Relaxed surfaces of Y3Ga5O12 (Ia-3d)

Miller indices refer to the conventional cell with roughly a = 12.2 Å. A slab's termination, or an adsorbate's site, needn't be the most stable one. Unless it was free, the lattice is the bulk crystal's, which may come from another functional.

A (100) slab with Ga9YO14 beyond the crystal's formula (Ga44O98Y22, net moment 2 μB), relaxed in PBEsol:
164
Lattice="12.2602 0 0 0 12.2602 0 0 0 30.6252" pbc="T T F"
O 0.469 8.984 7.826
Ga 1.05 7.651 8.803
Ga 6.03 2.327 9.134
Ga 12.096 10.018 9.214
O 5.992 0.368 9.342
O 0.296 6.081 9.344
O 12.083 11.863 9.327
O 6.26 6.433 9.384
O 2.566 7.396 9.907
O 3.285 1.155 10.038
O 8.946 4.893 10.074
O 9.426 11.034 10.053
O 4.893 3.405 10.294
O 11.049 8.838 10.276
O 7.498 2.386 10.397
O 1.339 9.842 10.44
Ga 7.614 6.097 10.483
Ga 4.664 0.083 10.597
Ga 10.759 12.155 10.633
Y 4.69 6.188 10.684
Y 7.703 0.007 10.773
Ga 1.507 5.99 10.799
Y 10.688 6.061 10.759
Ga 9.172 9.316 10.848
Y 1.581 12.254 10.811
Ga 3.111 2.857 10.854
Ga 9.213 3.177 10.852
Ga 3.061 9.149 10.924
O 1.287 2.265 11.086
O 11.01 3.849 11.08
O 8.873 7.408 11.129
O 4.753 8.407 11.104
O 7.374 9.971 11.074
O 9.68 1.273 11.214
O 2.785 4.797 11.207
O 3.528 11.005 11.253
O 6.488 5.419 11.916
O 5.79 0.658 11.984
O 0.336 6.782 11.966
O 11.91 11.569 11.989
Ga 0.007 3.036 12.128
Ga 6.105 9.181 12.105
Y 6.171 3.069 12.195
Y 12.252 9.198 12.256
O 3.793 2.707 12.647
O 8.521 3.372 12.64
O 9.899 9.502 12.635
O 2.342 8.833 12.661
O 1.898 0.257 13.11
O 10.379 5.84 13.08
O 4.259 6.404 13.089
O 8.041 11.968 13.096
O 11.592 1.841 13.43
O 0.707 4.273 13.39
O 6.823 7.963 13.374
O 5.451 10.377 13.427
Ga 6.149 6.121 13.721
Ga 3.079 1.489 13.831
Y 9.239 1.533 13.812
Y 3.091 4.559 13.81
Ga 9.206 4.611 13.817
Ga -0.001 6.102 13.784
Ga 3.09 7.615 13.843
Y 9.171 7.669 13.807
Y 3.113 10.692 13.832
Ga 9.197 10.728 13.834
Ga 6.145 12.236 13.754
Ga 0.007 12.253 13.78
O 6.84 1.821 14.107
O 5.47 4.285 14.1
O 11.587 7.948 14.115
O 0.687 10.41 14.128
O 4.312 0.298 14.512
O 7.973 5.802 14.497
O 1.842 6.42 14.496
O 10.438 11.916 14.515
O 2.367 2.701 15.025
O 9.922 3.414 15.029
O 3.786 8.825 15.042
O 8.496 9.519 15.039
Y 0.014 3.051 15.313
Ga 6.153 3.052 15.296
Ga 0.013 9.172 15.33
Y 6.152 9.174 15.313
O 0.364 0.698 15.6
O 11.911 5.403 15.596
O 5.807 6.829 15.586
O 6.5 11.539 15.583
O 8.905 1.223 16.129
O 3.41 4.887 16.11
O 9.523 7.352 16.128
O 2.767 11.013 16.114
O 4.915 2.378 16.498
O 7.378 3.738 16.511
O 1.244 8.485 16.518
O 11.04 9.855 16.525
Ga 3.072 3.058 16.845
Ga 9.224 3.066 16.841
Y 1.532 6.086 16.813
Ga 4.597 6.128 16.791
Ga 10.714 6.119 16.808
Y 7.657 6.154 16.818
Ga 1.576 12.246 16.794
Y 4.633 12.212 16.793
Ga 7.71 12.235 16.782
Y 10.766 12.234 16.815
Ga 3.089 9.181 16.871
Ga 9.204 9.176 16.905
O 11.052 2.358 17.235
O 1.224 3.733 17.196
O 4.949 9.875 17.198
O 7.362 8.503 17.251
O 2.808 1.167 17.515
O 9.485 4.946 17.545
O 3.357 7.284 17.529
O 8.921 11.066 17.536
O 6.493 0.723 17.964
O 5.823 5.426 17.991
O 11.954 6.805 17.985
O 0.358 11.532 17.978
Y 6.127 3.073 18.369
Y 12.256 9.155 18.431
Ga 0.029 3.058 18.497
Ga 6.144 9.22 18.52
O 3.756 3.416 18.637
O 2.407 9.535 18.641
O 8.544 2.729 18.659
O 9.906 8.837 18.709
O 10.528 0.281 19.418
O 1.792 5.645 19.411
O 4.32 11.797 19.372
O 0.8 1.778 19.539
O 11.476 4.315 19.545
O 7.917 6.452 19.496
O 6.918 10.572 19.521
O 5.354 7.952 19.551
Ga 6.176 0.004 19.702
Y 3.072 1.484 19.814
Ga 9.336 1.558 19.826
Ga 12.148 6.112 19.773
Ga 6.009 6.153 19.777
Ga 0.208 12.214 19.771
Y 9.264 4.638 19.867
Y 3.058 7.622 19.852
Y 9.137 10.635 19.941
Ga 3.171 4.566 19.992
Ga 2.982 10.661 20.028
Ga 9.229 7.711 20.142
O 5.484 1.727 20.186
O 0.679 7.827 20.229
O 6.487 4.276 20.349
O 11.92 10.433 20.332
O 4.291 5.899 20.572
O 10.432 6.379 20.551
O 1.91 12.041 20.587
O 7.929 0.499 20.719
O 8.892 9.066 21.241
O 9.244 2.769 21.281
O 3.462 3.243 21.298
O 2.698 9.333 21.283
Ga 5.308 3.229 21.411
Ga 0.738 9.295 21.491
Ga 7.674 2.015 21.822
O 6.342 2.596 22.799

A (100) slab with Ga3Y5O12 beyond the crystal's formula (Ga38O96Y26), relaxed in PBEsol:
160
Lattice="12.2602 0 0 0 12.2602 0 0 0 27.5602" pbc="T T F"
Y 6.13 3.065 7.852
Y 0 9.195 7.852
O 8.302 2.755 7.994
O 3.958 3.375 7.994
O 10.089 8.885 7.994
O 2.172 9.505 7.994
O 10.409 0.253 8.584
O 1.851 5.877 8.584
O 7.981 6.383 8.584
O 4.279 12.007 8.584
O 0.814 1.734 8.882
O 11.446 4.396 8.882
O 5.316 7.864 8.882
O 6.944 10.526 8.882
Ga 9.169 1.541 9.106
Ga 3.091 4.589 9.106
Ga 9.221 7.671 9.106
Ga 3.039 10.719 9.106
Y 3.009 1.542 9.261
Y 9.251 4.588 9.261
Y 3.121 7.672 9.261
Y 9.139 10.718 9.261
Ga 12.194 0.168 9.356
O 5.634 1.763 9.446
O 6.627 4.367 9.446
Ga 0.066 5.962 9.356
Ga 6.196 6.298 9.356
O 0.496 7.893 9.446
O 11.764 10.497 9.446
Ga 6.064 12.092 9.356
O 7.971 0.374 9.912
O 4.289 5.756 9.912
O 10.419 6.504 9.912
O 1.841 11.886 9.912
O 9.875 2.704 10.382
O 2.385 3.426 10.382
O 8.515 8.834 10.382
O 3.745 9.556 10.382
Y 0 3.065 10.504
Y 6.13 9.195 10.504
Ga 6.13 3.065 10.729
Ga 0 9.195 10.729
O 11.896 0.735 11.132
O 0.364 5.395 11.132
O 6.494 6.866 11.132
O 5.766 11.525 11.132
O 3.422 1.245 11.538
O 8.838 4.885 11.538
O 2.708 7.375 11.538
O 9.552 11.015 11.538
O 7.358 2.397 11.906
O 4.903 3.733 11.906
O 11.033 8.527 11.906
O 1.228 9.863 11.906
Ga 9.226 3.036 12.232
Ga 3.034 3.094 12.232
Ga 3.096 9.224 12.232
Ga 9.164 9.166 12.232
Y 1.528 0.022 12.251
Ga 4.576 0.015 12.308
Ga 1.554 6.145 12.308
Ga 7.684 6.115 12.308
Y 10.733 6.108 12.251
Y 4.603 6.152 12.251
Y 7.658 12.238 12.251
Ga 10.706 12.245 12.308
O 1.238 2.39 12.568
O 11.022 3.74 12.568
O 4.892 8.52 12.568
O 7.368 9.87 12.568
O 9.501 1.209 12.958
O 2.759 4.921 12.958
O 8.889 7.339 12.958
O 3.371 11.051 12.958
O 5.805 0.705 13.49
O 6.455 5.425 13.49
O 0.325 6.835 13.49
O 11.936 11.555 13.49
Ga 0 3.065 13.78
Y 6.13 3.065 13.78
Y 0 9.195 13.78
Ga 6.13 9.195 13.78
O 3.77 2.74 14.07
O 8.49 3.39 14.07
O 2.36 8.871 14.07
O 9.9 9.52 14.07
O 1.856 0.306 14.602
O 10.404 5.824 14.602
O 4.274 6.436 14.602
O 7.986 11.954 14.602
O 11.585 1.827 14.993
O 0.675 4.303 14.993
O 6.805 7.957 14.993
O 5.455 10.433 14.993
Ga 0.029 0.031 15.328
Ga 3.08 1.511 15.252
Y 9.217 1.538 15.309
Y 3.043 4.593 15.309
Ga 9.18 4.619 15.252
Ga 12.231 6.099 15.328
Ga 6.101 6.161 15.328
Ga 3.05 7.641 15.252
Y 9.173 7.668 15.309
Y 3.087 10.723 15.309
Ga 9.21 10.749 15.252
Ga 6.159 12.229 15.328
O 6.798 1.837 15.654
O 5.462 4.293 15.654
O 11.592 7.968 15.654
O 0.668 10.423 15.654
O 4.31 0.357 16.022
O 7.95 5.773 16.022
O 1.82 6.487 16.022
O 10.44 11.903 16.022
O 2.33 2.701 16.428
O 9.931 3.429 16.428
O 3.8 8.831 16.428
O 8.46 9.559 16.428
Ga 6.13 3.065 16.831
Ga 0 9.195 16.831
Y 0 3.065 17.056
Y 6.13 9.195 17.056
O 0.361 0.68 17.178
O 11.899 5.45 17.178
O 5.769 6.81 17.178
O 6.491 11.58 17.178
O 8.821 1.224 17.648
O 3.439 4.906 17.648
O 9.569 7.354 17.648
O 2.691 11.036 17.648
O 4.828 2.569 18.114
O 7.432 3.561 18.114
O 1.302 8.699 18.114
O 10.958 9.692 18.114
Ga 2.897 2.999 18.204
Ga 9.363 3.131 18.204
Ga 3.233 9.129 18.204
Ga 9.027 9.261 18.204
Y 10.737 0.056 18.299
Y 1.523 6.074 18.299
Y 7.653 6.186 18.299
Y 4.607 12.204 18.299
Ga 7.654 0.026 18.455
Ga 4.606 6.104 18.455
Ga 10.736 6.156 18.455
Ga 1.524 12.235 18.455
O 10.929 2.251 18.679
O 1.331 3.879 18.679
O 7.461 8.381 18.679
O 4.799 10.009 18.679
O 2.812 1.214 18.976
O 9.448 4.916 18.976
O 3.318 7.344 18.976
O 8.942 11.046 18.976
O 6.44 0.893 19.566
O 5.82 5.237 19.566
O 11.95 7.024 19.566
O 0.31 11.367 19.566
Y 6.13 3.065 19.708
Y 0 9.195 19.708

A (100) slab with Ga7YO14 beyond the crystal's formula (Ga82O194Y46, net moment 4 μB), relaxed in PBEsol:
322
Lattice="17.3385 0 0 0 17.3385 0 0 0 28.1764" pbc="T T F"
O 16.58 17.05 7.704
O 8.714 3.983 8.097
O 0.313 4.326 8.078
O 12.624 8.736 8.081
Y 15.368 15.388 8.079
O 4.773 8.492 8.174
O 8.562 13.351 8.229
O 4.502 17.002 8.206
Ga 1.669 3.121 8.251
Ga 11.28 9.947 8.307
O 16.537 13.486 8.262
O 13.685 16.914 8.332
Ga 9.803 2.513 8.373
O 7.779 1.557 8.84
O 14.047 2.78 8.832
O 2.763 5.511 8.844
O 16.205 10.257 8.839
O 3.304 2.854 8.937
O 10.179 7.536 8.869
O 5.404 11.51 8.87
O 11.563 14.062 8.917
O 1.518 16.208 8.932
O 10.327 0.876 8.987
O 9.656 10.2 9.009
O 0.752 1.816 9.138
O 12.252 11.254 9.134
O 11.199 3.506 9.175
O 1.704 9.333 9.227
O 2.575 12.42 9.234
Ga 5.408 9.738 9.334
Ga 16.237 12.031 9.338
Ga 0.04 0.017 9.397
Ga 14.047 1.024 9.394
Ga 7.523 3.32 9.436
Ga 11.938 7.58 9.437
Ga 9.766 13.997 9.382
Ga 3.295 16.346 9.355
Y 5.56 0.947 9.48
Ga 1.027 5.447 9.46
Y 3.229 7.652 9.483
Y 7.476 12.034 9.523
Y 16.151 3.235 9.59
Ga 13.081 4.193 9.626
Ga 4.186 4.483 9.618
Y 9.768 5.447 9.579
Ga 17.249 8.835 9.621
Y 14.17 9.768 9.61
Ga 4.353 12.925 9.646
Y 1.098 14.105 9.55
Y 12.022 16.143 9.592
Ga 8.682 0.025 9.689
Ga 8.727 8.545 9.66
Ga 12.903 12.991 9.703
O 5.763 3.311 9.841
O 14.807 5.044 9.821
O 15.504 7.971 9.816
O 13.879 14.675 9.778
O 12.052 5.826 9.932
O 5.04 6.136 9.86
O 7.955 6.806 9.86
O 6.071 13.734 9.895
O 6.976 16.626 9.897
O 7.203 9.686 9.96
O 16.513 15.606 9.955
O 9.764 15.794 10.03
O 0.845 7.118 10.111
O 14.51 11.975 10.129
O 15.753 1.072 10.173
O 3.374 14.643 10.155
O 3.649 0.348 10.701
O 12.716 0.71 10.721
O 8.826 3.624 10.738
O 0.705 4.111 10.722
O 12.266 8.871 10.736
O 4.142 9.411 10.703
O 0.187 12.292 10.668
Y 2.169 10.854 10.793
O 9.433 12.712 10.763
Ga 6.483 6.501 10.901
Ga 15.172 6.507 10.875
Ga 6.513 15.171 10.906
Y 2.178 2.095 11.015
Y 10.936 2.128 11.073
Y 10.782 10.873 11.116
Ga 15.156 15.114 11.059
O 0.731 0.292 11.309
O 9.024 0.746 11.435
O 12.739 3.597 11.416
O 3.604 4.038 11.396
O 9.402 8.941 11.424
O 0.224 9.435 11.419
O 4.07 12.245 11.432
O 12.246 12.71 11.462
O 3.204 7.124 11.837
O 1.089 14.534 11.843
O 5.915 1.146 11.852
O 15.801 3.237 11.894
O 9.818 5.864 11.873
O 14.51 9.761 11.905
O 7.145 11.884 11.894
O 11.94 15.763 11.882
O 6.857 5.142 12.184
O 16.478 6.118 12.187
O 13.81 6.853 12.164
O 6.14 7.843 12.181
O 7.867 14.799 12.18
O 5.202 15.596 12.192
O 14.744 16.485 12.235
O 15.524 13.772 12.253
Ga 4.357 0.004 12.508
Y 16.248 1.041 12.509
Ga 8.654 4.341 12.548
Ga 17.332 4.35 12.525
Y 1.057 7.6 12.511
Ga 4.335 8.681 12.49
Ga 0.006 12.965 12.502
Y 3.276 14.096 12.504
Ga 1.098 16.262 12.495
Ga 7.606 1.098 12.593
Ga 14.108 3.229 12.622
Y 5.411 3.26 12.601
Ga 3.238 5.435 12.569
Y 11.956 5.423 12.633
Ga 9.76 7.569 12.626
Ga 12.986 8.637 12.56
Y 7.571 9.732 12.595
Ga 16.222 9.746 12.615
Ga 5.433 11.907 12.604
Y 14.081 11.913 12.618
Ga 8.66 13.009 12.559
Y 9.746 16.229 12.632
Ga 13.005 17.325 12.597
Ga 11.9 14.081 12.664
O 2.55 9.459 12.822
O 1.762 12.187 12.826
O 11.248 0.79 12.936
O 3.542 1.787 12.903
O 0.826 2.547 12.859
O 10.455 3.494 12.871
O 12.153 10.422 12.92
O 9.488 11.22 12.962
O 2.807 16.285 13.214
O 14.074 1.51 13.271
O 7.605 2.813 13.285
O 1.521 5.397 13.257
O 11.475 7.581 13.295
O 5.411 10.184 13.277
O 16.26 11.461 13.275
O 10.188 14.083 13.311
O 17.092 16.593 13.733
O 13.741 4.58 13.813
O 4.57 5.077 13.803
O 8.41 7.92 13.822
O 16.593 8.386 13.805
O 5.081 13.283 13.788
O 13.261 13.726 13.831
O 7.945 17.09 13.8
Ga 2.168 10.82 13.99
Ga 2.166 2.167 14.068
Ga 10.838 2.167 14.109
Y 6.502 6.514 14.088
Y 15.171 6.502 14.088
Y 6.502 15.172 14.088
Y 15.171 15.153 14.088
Ga 10.836 10.82 14.186
O 17.082 13.726 14.345
O 16.601 4.58 14.363
O 8.434 5.077 14.374
O 4.594 7.92 14.354
O 13.749 8.386 14.372
O 7.923 13.283 14.388
O 13.25 16.593 14.443
O 5.059 17.09 14.376
O 16.269 1.51 14.906
O 5.399 2.813 14.891
O 11.483 5.397 14.919
O 1.529 7.581 14.881
O 7.593 10.184 14.9
O 14.082 11.461 14.901
O 2.816 14.083 14.866
O 10.197 16.285 14.962
O 1.756 0.79 15.241
O 3.516 11.22 15.215
O 9.462 1.787 15.273
O 12.177 2.547 15.318
O 2.549 3.494 15.305
O 0.851 10.422 15.257
O 10.454 9.459 15.355
O 11.242 12.187 15.35
Y 1.048 5.423 15.544
Ga 1.104 14.081 15.512
Y 3.258 16.229 15.544
Ga 5.398 1.098 15.584
Ga 16.235 3.229 15.555
Y 7.593 3.26 15.575
Ga 4.35 4.341 15.628
Ga 9.766 5.435 15.608
Ga 3.244 7.569 15.55
Ga 0.018 8.637 15.616
Y 5.433 9.732 15.581
Ga 14.12 9.746 15.561
Ga 7.571 11.907 15.572
Y 16.261 11.913 15.558
Ga 4.344 13.009 15.617
Ga -0.001 17.325 15.58
Ga 8.647 0.004 15.669
Y 14.094 1.041 15.667
Ga 13.01 4.35 15.651
Y 11.947 7.6 15.666
Ga 8.669 8.681 15.686
Ga 12.998 12.965 15.675
Y 9.728 14.096 15.673
Ga 11.906 16.262 15.682
O 14.819 13.772 15.923
O 15.599 16.485 15.942
O 6.147 5.142 15.993
O 13.865 6.118 15.99
O 16.532 6.853 16.012
O 6.864 7.843 15.995
O 5.137 14.799 15.996
O 7.802 15.596 15.984
O 7.089 1.146 16.324
O 14.541 3.237 16.282
O 3.186 5.864 16.303
O 9.8 7.124 16.34
O 15.833 9.761 16.272
O 5.859 11.884 16.282
O 11.914 14.534 16.334
O 1.064 15.763 16.294
O 3.98 0.746 16.742
O 8.934 12.245 16.745
O 0.758 12.71 16.714
O 0.265 3.597 16.76
O 9.4 4.038 16.781
O 3.602 8.941 16.752
O 12.78 9.435 16.757
O 12.273 0.292 16.867
Y 2.068 2.128 17.104
Y 2.222 10.873 17.06
Ga 15.186 15.114 17.118
Y 10.826 2.095 17.162
Ga 6.521 6.501 17.276
Ga 15.171 6.507 17.301
Ga 6.491 15.171 17.27
O 4.178 3.624 17.438
O 0.738 8.871 17.44
Y 10.835 10.854 17.383
O 3.571 12.712 17.413
O 9.355 0.348 17.475
O 0.288 0.71 17.456
O 12.299 4.111 17.454
O 8.861 9.411 17.474
O 12.817 12.292 17.509
O 14.589 1.072 18.003
O 15.832 11.975 18.048
O 9.63 14.643 18.022
O 12.159 7.118 18.066
O 3.24 15.794 18.147
O 0.952 5.826 18.245
O 5.801 9.686 18.217
O 13.83 15.606 18.221
O 7.241 3.311 18.335
O 7.964 6.136 18.316
O 5.049 6.806 18.317
O 6.933 13.734 18.281
O 6.028 16.626 18.28
O 15.535 5.044 18.356
O 14.839 7.971 18.36
O 16.464 14.675 18.398
Ga 4.322 0.025 18.488
Ga 4.277 8.545 18.516
Ga 8.651 12.925 18.531
Ga 0.101 12.991 18.474
Y 14.191 3.235 18.586
Ga 17.262 4.193 18.55
Ga 8.818 4.483 18.559
Y 3.236 5.447 18.598
Ga 13.093 8.835 18.555
Y 16.172 9.768 18.567
Y 11.906 14.105 18.626
Y 0.982 16.143 18.584
Y 7.444 0.947 18.697
Ga 5.481 3.32 18.74
Ga 11.977 5.447 18.716
Ga 1.066 7.58 18.739
Y 9.775 7.652 18.693
Y 5.528 12.034 18.654
Ga 12.964 0.017 18.779
Ga 16.295 1.024 18.782
Ga 7.596 9.738 18.842
Ga 14.105 12.031 18.838
Ga 3.238 13.997 18.794
Ga 9.709 16.346 18.821
O 11.3 9.333 18.95
O 10.429 12.42 18.942
O 12.252 1.816 19.039
O 1.805 3.506 19.002
O 0.752 11.254 19.042
O 2.677 0.876 19.19
O 9.699 2.854 19.239
O 3.348 10.2 19.167
O 11.486 16.208 19.244
O 5.225 1.557 19.336
O 16.296 2.78 19.345
O 10.241 5.511 19.333
O 2.825 7.536 19.308
O 14.138 10.257 19.337
O 7.6 11.51 19.306
O 1.441 14.062 19.26
Ga 3.201 2.513 19.803
O 16.657 16.914 19.844
Ga 11.335 3.121 19.925
Ga 1.724 9.947 19.869
O 4.442 13.351 19.947
O 13.806 13.486 19.914
O 8.231 8.492 20.003
O 8.501 17.002 19.971
O 4.29 3.983 20.079
O 12.691 4.326 20.098
O 0.38 8.736 20.096
Y 14.975 15.388 20.097
O 13.763 17.05 20.472

A (100) slab with GaY5O10 beyond the crystal's formula (Ga76O190Y50, net moment 1.9 μB), relaxed in PBEsol:
316
Lattice="17.3385 0 0 0 17.3385 0 0 0 27.5602" pbc="T T F"
Y 10.853 2.126 7.844
Y 2.174 10.863 7.834
Y 2.165 2.169 7.853
O 12.624 12.877 7.886
O 0.851 0.42 7.996
O 9.091 0.836 7.984
O 12.603 3.492 7.989
O 3.486 3.924 7.998
O 0.457 9.52 7.983
O 3.899 12.2 7.966
O 14.598 9.8 8.527
O 7.093 11.9 8.532
O 5.833 1.13 8.577
O 15.865 3.204 8.575
O 9.777 5.721 8.557
O 3.194 7.182 8.592
O 1.141 14.512 8.58
O 11.887 15.893 8.607
O 6.854 4.962 8.904
O 16.668 6.149 8.884
O 13.602 6.96 8.883
O 6.107 8.061 8.902
O 15.566 13.681 8.898
O 8.079 14.709 8.901
O 5.019 15.539 8.874
O 14.821 16.68 8.912
Ga 7.619 1.065 9.095
Ga 14.081 3.229 9.092
Ga 3.227 5.395 9.103
Ga 16.335 9.805 9.09
Ga 5.348 11.956 9.087
Ga 12.002 14.091 9.074
Ga 1.104 16.292 9.111
Y 12.053 5.453 9.204
Y 1.03 7.557 9.247
Y 14.067 11.907 9.227
Y 9.723 16.164 9.239
Y 16.242 1.038 9.274
Y 5.424 3.277 9.272
Ga 13.202 8.741 9.308
Ga 8.584 12.922 9.311
Y 3.296 14.143 9.255
O 3.451 1.608 9.445
O 10.246 3.386 9.429
Ga 8.559 4.383 9.367
Ga 17.166 4.418 9.358
Ga 4.379 8.518 9.367
O 2.75 9.589 9.435
Y 7.434 9.866 9.399
O 1.625 12.129 9.446
Ga 17.298 13.192 9.363
Ga 13.087 17.178 9.375
Ga 4.524 17.265 9.357
O 11.428 0.903 9.455
O 0.898 2.739 9.451
O 12.279 10.362 9.539
O 9.357 11.169 9.492
Ga 9.699 7.184 9.585
O 10.292 13.952 9.819
O 14.058 1.564 9.907
O 7.62 2.732 9.937
O 1.551 5.371 9.899
O 16.343 11.488 9.89
O 2.792 16.318 9.893
O 11.382 7.597 9.96
O 5.329 10.3 9.967
O 8.361 8.019 10.348
O 13.759 4.576 10.352
O 4.546 5.077 10.388
O 16.623 8.472 10.376
O 5.048 13.251 10.388
O 13.254 13.776 10.439
O 17.133 16.613 10.397
O 7.951 17.078 10.355
Y 6.437 6.503 10.505
Y 15.163 6.554 10.498
Y 6.541 15.118 10.495
Ga 10.817 10.804 10.555
Y 15.162 15.157 10.558
Ga 2.174 2.173 10.729
Ga 10.845 2.155 10.73
Ga 2.173 10.852 10.726
O 16.556 4.607 11.132
O 8.453 5.172 11.093
O 4.583 7.907 11.144
O 13.792 8.407 11.107
O 7.917 13.23 11.101
O 17.082 13.803 11.138
O 5.125 17.079 11.13
O 13.271 16.58 11.155
O 16.304 1.545 11.544
O 5.367 2.802 11.543
O 11.471 5.352 11.511
O 1.538 7.633 11.53
O 2.787 14.06 11.533
O 10.22 16.257 11.513
O 7.56 10.202 11.633
O 14.093 11.489 11.571
O 1.779 0.835 11.907
O 9.504 1.752 11.903
O 12.184 2.562 11.908
O 2.562 3.517 11.905
O 10.413 9.498 11.883
O 0.831 10.452 11.899
O 3.499 11.246 11.919
O 11.216 12.137 11.855
Ga 13.048 4.338 12.216
Ga 4.332 4.378 12.241
Y 1.059 5.438 12.246
Y 11.943 7.605 12.243
Ga 17.301 8.68 12.221
Y 16.24 11.964 12.248
Ga 4.365 13.023 12.237
Ga 12.987 13.023 12.216
Y 9.775 14.032 12.217
Y 3.281 16.251 12.249
Ga 0.004 17.304 12.241
Ga 8.64 17.308 12.212
Ga 5.43 1.11 12.305
Y 14.104 1.056 12.272
Ga 16.249 3.232 12.303
Y 7.574 3.273 12.262
Ga 9.809 5.404 12.331
Ga 3.212 7.586 12.318
Ga 8.67 8.685 12.292
Y 5.393 9.755 12.296
Ga 14.1 9.791 12.271
Ga 7.57 11.921 12.334
Ga 1.112 14.111 12.317
Ga 11.896 16.223 12.317
O 7.852 15.557 12.54
O 6.112 5.149 12.562
O 13.813 6.101 12.561
O 16.513 6.911 12.564
O 6.918 7.836 12.554
O 14.782 13.826 12.596
O 5.142 14.785 12.56
O 15.573 16.537 12.591
O 7.155 1.107 12.94
O 9.771 7.137 12.938
O 14.531 3.245 12.956
O 3.239 5.868 12.964
O 15.816 9.766 12.951
O 5.846 11.933 12.967
O 11.91 14.515 12.98
O 1.101 15.827 12.966
O 12.271 0.249 13.503
O 4.069 0.744 13.487
O 0.267 3.614 13.487
O 9.397 4.052 13.489
O 3.586 8.938 13.507
O 12.739 9.398 13.455
O 8.946 12.267 13.501
O 0.742 12.751 13.493
Y 10.837 2.135 13.78
Y 2.167 2.173 13.78
Ga 6.512 6.504 13.783
Ga 15.161 6.504 13.777
Y 10.837 10.844 13.78
Y 2.167 10.854 13.78
Ga 6.505 15.174 13.76
Ga 15.168 15.174 13.8
O 9.403 0.249 14.058
O 0.266 0.744 14.073
O 4.067 3.614 14.073
O 12.276 4.052 14.071
O 0.748 8.938 14.053
O 8.934 9.398 14.105
O 12.728 12.267 14.06
O 3.593 12.751 14.067
O 14.518 1.107 14.62
O 7.143 3.245 14.604
O 1.095 5.868 14.597
O 11.903 7.137 14.622
O 5.857 9.766 14.609
O 15.827 11.933 14.594
O 9.763 14.515 14.58
O 3.234 15.827 14.594
O 15.561 5.149 14.998
O 7.861 6.101 14.999
O 5.16 6.911 14.997
O 14.755 7.836 15.006
O 6.891 13.826 14.964
O 16.531 14.785 15
O 13.822 15.557 15.021
O 6.1 16.537 14.969
Ga 11.864 5.404 15.229
Ga 1.123 7.586 15.242
Ga 14.103 11.921 15.227
Ga 3.222 14.111 15.243
Ga 9.778 16.223 15.243
Y 7.569 1.056 15.288
Ga 16.243 1.11 15.255
Ga 5.424 3.232 15.257
Y 14.099 3.273 15.298
Ga 8.625 4.338 15.344
Ga 0.002 4.378 15.319
Y 3.276 5.438 15.314
Y 9.73 7.605 15.317
Ga 4.372 8.68 15.339
Ga 13.004 8.685 15.268
Ga 7.573 9.791 15.29
Y 16.28 9.755 15.264
Y 5.433 11.964 15.312
Ga 8.686 13.023 15.344
Ga 17.309 13.023 15.323
Y 11.898 14.032 15.344
Y 1.054 16.251 15.312
Ga 4.331 17.304 15.319
Ga 13.033 17.308 15.348
O 0.836 11.246 15.641
O 2.556 0.835 15.654
O 12.169 1.752 15.658
O 9.489 2.562 15.653
O 1.772 3.517 15.656
O 11.26 9.498 15.677
O 3.503 10.452 15.661
O 10.458 12.137 15.705
O 14.113 10.202 15.927
O 5.369 1.545 16.017
O 16.306 2.802 16.017
O 10.202 5.352 16.049
O 2.796 7.633 16.031
O 7.58 11.489 15.989
O 1.547 14.06 16.028
O 11.453 16.257 16.047
O 5.118 4.607 16.428
O 17.09 7.907 16.416
O 4.591 13.803 16.422
O 8.402 16.58 16.406
O 16.548 17.079 16.43
O 13.22 5.172 16.468
O 7.882 8.407 16.453
O 13.756 13.23 16.459
Ga 2.161 2.173 16.831
Ga 10.828 2.155 16.83
Ga 2.162 10.852 16.834
Ga 10.857 10.804 17.005
Y 6.511 15.157 17.002
Y 15.236 6.503 17.055
Y 6.51 6.554 17.062
O 8.419 13.776 17.121
Y 15.132 15.118 17.065
O 7.914 4.576 17.208
O 17.127 5.077 17.173
O 13.312 8.019 17.212
O 5.05 8.472 17.184
O 16.626 13.251 17.172
O 4.54 16.613 17.163
O 13.722 17.078 17.205
O 14.054 2.732 17.624
O 10.291 7.597 17.601
O 16.344 10.3 17.594
O 7.615 1.564 17.653
O 2.784 5.371 17.661
O 5.33 11.488 17.67
O 11.381 13.952 17.741
O 1.543 16.318 17.668
Ga 11.975 7.184 17.975
O 9.394 10.362 18.022
O 10.245 0.903 18.106
O 0.883 1.608 18.115
O 3.437 2.739 18.109
O 11.427 3.386 18.131
O 1.585 9.589 18.125
O 12.316 11.169 18.068
O 2.71 12.129 18.114
Ga 4.508 4.418 18.202
Ga 13.114 4.383 18.194
Ga 17.294 8.518 18.193
Y 14.239 9.866 18.161
Ga 13.089 12.922 18.249
Ga 4.375 13.192 18.197
Ga 8.586 17.178 18.185
Ga 17.15 17.265 18.204
Y 5.431 1.038 18.286
Y 16.25 3.277 18.289
Y 3.304 7.557 18.313
Ga 8.471 8.741 18.252
Y 7.607 11.907 18.333
Y 1.038 14.143 18.305
Y 11.95 16.164 18.321
Y 9.621 5.453 18.357
Ga 3.231 16.292 18.449
Ga 14.054 1.065 18.465
Ga 7.592 3.229 18.468
Ga 1.108 5.395 18.457
Ga 5.338 9.805 18.47
Ga 16.325 11.956 18.473
Ga 9.672 14.091 18.486
O 6.852 16.68 18.648
O 14.819 4.962 18.656
O 5.005 6.149 18.676
O 8.071 6.96 18.677
O 15.567 8.061 18.659
O 6.107 13.681 18.662
O 13.594 14.709 18.659
O 16.655 15.539 18.686
O 15.84 1.13 18.983
O 5.808 3.204 18.985
O 11.897 5.721 19.003
O 1.14 7.182 18.968
O 7.076 9.8 19.033
O 14.58 11.9 19.028
O 3.194 14.512 18.98
O 9.786 15.893 18.953
O 3.483 0.42 19.564
O 12.582 0.836 19.576
O 9.07 3.492 19.571
O 0.849 3.924 19.562
O 3.877 9.52 19.577
O 0.436 12.2 19.595
Y 10.82 2.126 19.716
Y 2.17 2.169 19.707
Y 2.161 10.863 19.726
O 9.049 12.877 19.674
